Relaxed structures from a DFT study of interstitial H at the asymmetric 70° grain boundary (10 -6 -4 1)/(8 -6 -2 -9) in hcp Ru

They can include metastable forms and reference structures, such as a clean host or a free molecule. Learned potentials proposed many of the starting structures, and made any amorphous part.

The boundary with its guests taken out again (Ru236), relaxed in r2SCAN:
236
Lattice="9.7382 0 -0.0019 4.1066 10.3436 -0.0018 1.8914 -5.037 32.1946" pbc="T T T"
Ru 10.279 10.177 0.026
Ru 6.545 8.134 0.322
Ru 3.91 8.487 0.29
Ru 9.914 6.444 0.541
Ru 2.799 6.115 0.569
Ru 8.797 4.07 0.798
Ru 6.177 4.414 0.778
Ru 2.449 2.377 1.019
Ru 5.062 2.043 1.08
Ru 1.319 0.011 1.343
Ru 8.416 0.346 1.312
Ru 8.787 8.667 1.613
Ru 11.403 8.318 1.674
Ru 7.656 6.282 1.924
Ru 5.03 6.625 1.887
Ru 3.935 4.25 2.137
Ru 11.055 4.585 2.091
Ru 9.94 2.193 2.389
Ru 7.308 2.55 2.404
Ru 6.167 0.194 2.701
Ru 3.552 0.506 2.662
Ru 3.913 8.855 2.924
Ru 6.504 8.492 2.984
Ru 9.933 6.8 3.242
Ru 12.533 6.492 3.277
Ru 8.821 4.405 3.435
Ru 6.181 4.758 3.484
Ru 5.057 2.385 3.74
Ru 2.45 2.701 3.715
Ru 8.393 0.7 3.944
Ru 1.336 0.347 4.004
Ru 8.847 9 4.227
Ru 11.422 8.708 4.414
Ru 7.617 6.651 4.537
Ru 5.02 7.044 4.638
Ru 3.937 4.627 4.747
Ru 11.019 4.889 4.75
Ru 9.966 2.521 4.976
Ru 7.295 2.912 5.073
Ru 3.575 0.811 5.367
Ru 6.171 0.505 5.486
Ru 8.769 4.876 5.96
Ru 12.253 6.792 5.997
Ru 9.73 7.282 5.994
Ru 6.96 8.704 5.99
Ru 6.142 5.235 6.224
Ru 5.002 2.846 6.252
Ru 8.631 0.197 6.425
Ru 2.347 2.881 6.494
Ru 1.363 0.331 6.588
Ru 4.392 8.415 6.679
Ru 3.669 4.979 7.167
Ru 9.49 2.482 7.34
Ru 10.787 4.951 7.438
Ru 11.329 8.77 7.377
Ru 6.967 1.915 7.662
Ru 7.72 6.887 7.798
Ru 4.754 -1.06 7.999
Ru 7.949 4.325 8.14
Ru 4.214 1.544 8.151
Ru 5.142 6.584 8.465
Ru 6.208 8.961 8.53
Ru 5.486 3.933 8.579
Ru 1.653 1.342 8.782
Ru 12.169 6.316 9
Ru 2.761 3.618 9.064
Ru 8.801 0.896 9.229
Ru 13.316 8.621 9.245
Ru 9.537 5.891 9.521
Ru 6.157 0.498 9.702
Ru 9.948 3.282 9.669
Ru 10.675 8.296 9.795
Ru 6.909 5.532 10.094
Ru 7.298 2.827 10.155
Ru 3.553 0.111 10.271
Ru 8.045 7.899 10.268
Ru 4.674 2.487 10.643
Ru 4.303 5.163 10.573
Ru 10.683 -0.211 10.81
Ru 5.43 7.546 10.879
Ru 11.443 4.81 11.145
Ru 11.816 2.148 11.23
Ru 8.048 -0.587 11.372
Ru 12.55 7.175 11.43
Ru 9.182 1.773 11.718
Ru 8.803 4.424 11.673
Ru 5.418 -0.95 11.903
Ru 9.921 6.799 11.956
Ru 6.543 1.404 12.234
Ru 6.178 4.04 12.206
Ru 2.818 -1.312 12.434
Ru 7.305 6.432 12.5
Ru 3.567 3.676 12.734
Ru 3.938 1.05 12.777
Ru 9.931 -1.671 12.994
Ru 4.682 6.061 13.026
Ru 11.05 0.685 13.311
Ru 10.67 3.309 13.272
Ru 7.31 -2.041 13.528
Ru 11.797 5.686 13.576
Ru 8.429 0.311 13.846
Ru 8.047 2.93 13.796
Ru 9.175 5.32 14.111
Ru 8.798 7.931 14.063
Ru 5.432 2.568 14.338
Ru 5.808 -0.052 14.379
Ru 6.552 4.95 14.645
Ru 6.173 7.565 14.599
Ru 3.186 -0.422 14.912
Ru 2.812 2.201 14.872
Ru 13.294 7.19 15.134
Ru 3.932 4.577 15.182
Ru 9.924 1.832 15.409
Ru 10.302 -0.78 15.455
Ru 11.047 4.209 15.716
Ru 10.669 6.825 15.672
Ru 7.305 1.465 15.949
Ru 7.682 -1.153 15.991
Ru 8.425 3.838 16.246
Ru 8.048 6.457 16.203
Ru 5.061 -1.521 16.522
Ru 4.683 1.094 16.478
Ru 5.428 6.084 16.74
Ru 5.806 3.472 16.786
Ru 11.798 0.727 17.013
Ru 2.436 -1.886 17.061
Ru 12.918 3.103 17.322
Ru 12.544 5.726 17.282
Ru 9.178 0.354 17.55
Ru 9.557 -2.261 17.595
Ru 9.922 5.356 17.816
Ru 10.298 2.736 17.856
Ru 6.931 -2.627 18.131
Ru 6.555 -0.016 18.083
Ru 7.301 4.992 18.349
Ru 7.683 2.373 18.398
Ru 3.933 -0.382 18.618
Ru 8.42 7.345 18.667
Ru 5.06 1.995 18.923
Ru 4.68 4.619 18.883
Ru 11.048 -0.757 19.168
Ru 5.799 6.975 19.201
Ru 11.792 4.253 19.417
Ru 12.163 1.628 19.46
Ru 8.425 -1.128 19.695
Ru 12.912 6.615 19.76
Ru 9.552 1.264 19.988
Ru 9.187 3.9 19.961
Ru 5.809 -1.496 20.238
Ru 10.312 6.254 20.291
Ru 6.927 0.88 20.522
Ru 6.548 3.53 20.477
Ru 3.18 -1.872 20.765
Ru 7.682 5.89 20.823
Ru 4.286 0.494 21.049
Ru 3.914 3.155 20.965
Ru 10.3 -2.243 21.316
Ru 5.047 5.514 21.384
Ru 11.427 0.141 21.622
Ru 11.056 2.817 21.551
Ru 7.685 -2.595 21.927
Ru 12.177 5.192 21.924
Ru 8.432 2.477 22.04
Ru 8.821 -0.229 22.1
Ru 5.055 -2.993 22.399
Ru 5.782 2.022 22.526
Ru 9.573 4.806 22.493
Ru 6.193 -0.588 22.674
Ru 2.414 -3.317 22.949
Ru 6.929 4.408 22.965
Ru 12.969 1.686 23.13
Ru 3.561 -1.013 23.194
Ru 14.077 3.961 23.412
Ru 10.244 1.371 23.616
Ru 9.522 -3.657 23.665
Ru 10.588 -1.281 23.73
Ru 11.516 3.76 24.044
Ru 7.781 0.978 24.055
Ru 10.976 6.363 24.195
Ru 8.01 -1.583 24.396
Ru 8.763 3.389 24.533
Ru 4.401 -3.466 24.818
Ru 4.943 0.352 24.756
Ru 6.24 2.821 24.854
Ru 12.061 0.324 25.027
Ru 11.338 -3.111 25.515
Ru 14.367 4.972 25.606
Ru 13.383 2.423 25.7
Ru 7.099 5.107 25.77
Ru 10.728 2.458 25.942
Ru 9.588 0.069 25.971
Ru 8.77 -3.401 26.205
Ru 6 -1.978 26.201
Ru 3.477 -1.489 26.197
Ru 6.961 0.427 26.234
Ru 9.559 4.799 26.708
Ru 12.155 4.492 26.827
Ru 8.435 2.392 27.122
Ru 5.764 2.783 27.219
Ru 4.711 0.415 27.445
Ru 11.793 0.677 27.448
Ru 10.71 -1.741 27.556
Ru 8.113 -1.348 27.657
Ru 4.308 -3.405 27.78
Ru 6.883 -3.697 27.967
Ru 14.394 4.956 28.19
Ru 7.337 4.604 28.251
Ru 13.28 2.602 28.479
Ru 10.673 2.918 28.454
Ru 9.549 0.546 28.711
Ru 6.908 0.898 28.76
Ru 3.197 -1.189 28.918
Ru 5.797 -1.497 28.952
Ru 9.226 -3.189 29.21
Ru 11.817 -3.551 29.271
Ru 12.178 4.798 29.532
Ru 9.563 5.109 29.493
Ru 8.422 2.754 29.79
Ru 5.79 3.111 29.806
Ru 4.674 0.719 30.104
Ru 11.795 1.053 30.058
Ru 10.7 -1.321 30.308
Ru 8.074 -0.978 30.271
Ru 4.327 -3.015 30.52
Ru 6.943 -3.363 30.582
Ru 7.314 4.958 30.882
Ru 14.411 5.293 30.851
Ru 10.668 3.261 31.115
Ru 13.281 2.927 31.176
Ru 9.553 0.889 31.416
Ru 6.933 1.233 31.397
Ru 12.931 -0.811 31.625
Ru 5.816 -1.14 31.653
Ru 11.82 -3.183 31.904
Ru 9.185 -2.83 31.873
Ru 5.451 -4.874 32.168
